Relaxed structures: Fm-3m NdSe(100) on F-43m ZnTe(100)

2 cells of NdSe(100) on 2 of ZnTe(100), with [010] along [001]; the film is strained by +2.2% and +2.2% in the plane and −0.4% along its normal. The learned potential PET-MAD placed the film on the substrate, for up to three pairs of terminations. DFT then relaxed up to 6 Å on each side of the interface, with the rest of the substrate held and the rest of the film rigid, and the same atoms of each slab alone.

The strained slab of Fm-3m NdSe(100) alone (8 Nd and 8 Se atoms), relaxed in r2SCAN+rVV10:
16
Lattice="4.303 4.303 0 -4.303 4.303 0 0 0 22.4" pbc="T T F"
Se -0.001 2.144 6.639
Se -0.001 6.448 6.639
Nd -2.152 4.296 6.976
Nd 2.15 4.296 6.976
Nd -0.001 2.143 9.697
Nd 0 6.444 9.697
Se -2.153 4.293 9.801
Se 2.152 4.293 9.801
Se -0.001 2.138 12.693
Nd -2.151 4.29 12.725
Nd 2.152 4.29 12.725
Se -0.001 6.441 12.693
Nd -0.002 2.14 15.591
Nd -0.002 6.443 15.591
Se -2.152 4.291 15.881
Se 2.151 4.291 15.881

The interface (8 Nd, 8 Se, 12 Te and 12 Zn atoms), relaxed in r2SCAN+rVV10:
40
Lattice="4.303 4.303 0 -4.303 4.303 0 0 0 43.2" pbc="T T F"
Te 0.006 6.438 6.533
Zn -1.569 6.461 8.46
Zn 1.576 6.464 8.464
Te -2.152 4.312 9.855
Te 2.153 4.307 9.853
Zn 0 0.021 11.394
Zn 0.001 4.281 11.391
Te 0 2.151 12.905
Te 0 6.455 12.905
Zn -2.151 2.151 14.427
Zn 2.151 2.151 14.427
Te -2.151 4.303 15.948
Te 2.151 4.303 15.948
Zn 0 0 17.469
Zn 0 4.303 17.469
Te 0 2.151 18.991
Te 0 6.455 18.991
Zn -2.155 6.423 20.518
Zn 2.154 6.423 20.523
Te -1.937 4.282 22.07
Te 1.932 4.274 22.064
Zn -0.003 0.322 22.866
Zn 0.001 4.926 24.294
Te -0.039 2.026 24.78
Nd -2.214 5.823 27.045
Nd 2.034 5.818 26.98
Se -0.09 7.933 27.48
Se -0.097 3.736 27.657
Se -2.26 5.829 30.271
Se 2.072 5.827 30.266
Nd -0.093 7.965 30.447
Nd -0.094 3.69 30.497
Se -0.097 3.679 33.353
Nd -2.248 5.831 33.385
Nd 2.055 5.831 33.385
Se -0.097 7.982 33.353
Nd -0.099 3.682 36.251
Nd -0.099 7.985 36.251
Se -2.249 5.833 36.54
Se 2.054 5.833 36.54

The slab of F-43m ZnTe(100) alone (12 Te and 12 Zn atoms), relaxed in r2SCAN+rVV10:
24
Lattice="4.303 4.303 0 -4.303 4.303 0 0 0 32" pbc="T T F"
Te 0.006 6.438 6.583
Zn -1.569 6.461 8.51
Zn 1.576 6.464 8.515
Te -2.152 4.312 9.906
Te 2.153 4.307 9.904
Zn 0 0.021 11.444
Zn 0.001 4.281 11.441
Te 0 2.151 12.956
Te 0 6.455 12.956
Zn -2.151 2.151 14.477
Zn 2.151 2.151 14.477
Te -2.151 4.303 15.998
Te 2.151 4.303 15.998
Zn 0 0 17.52
Zn 0 4.303 17.52
Te 0 2.151 19.041
Te 0 6.455 19.041
Zn -2.13 6.452 20.557
Zn 2.129 6.452 20.558
Te -2.153 4.301 22.094
Te 2.15 4.3 22.094
Zn -0.002 0.579 23.503
Zn -0.001 3.718 23.503
Te -0.013 2.148 25.429
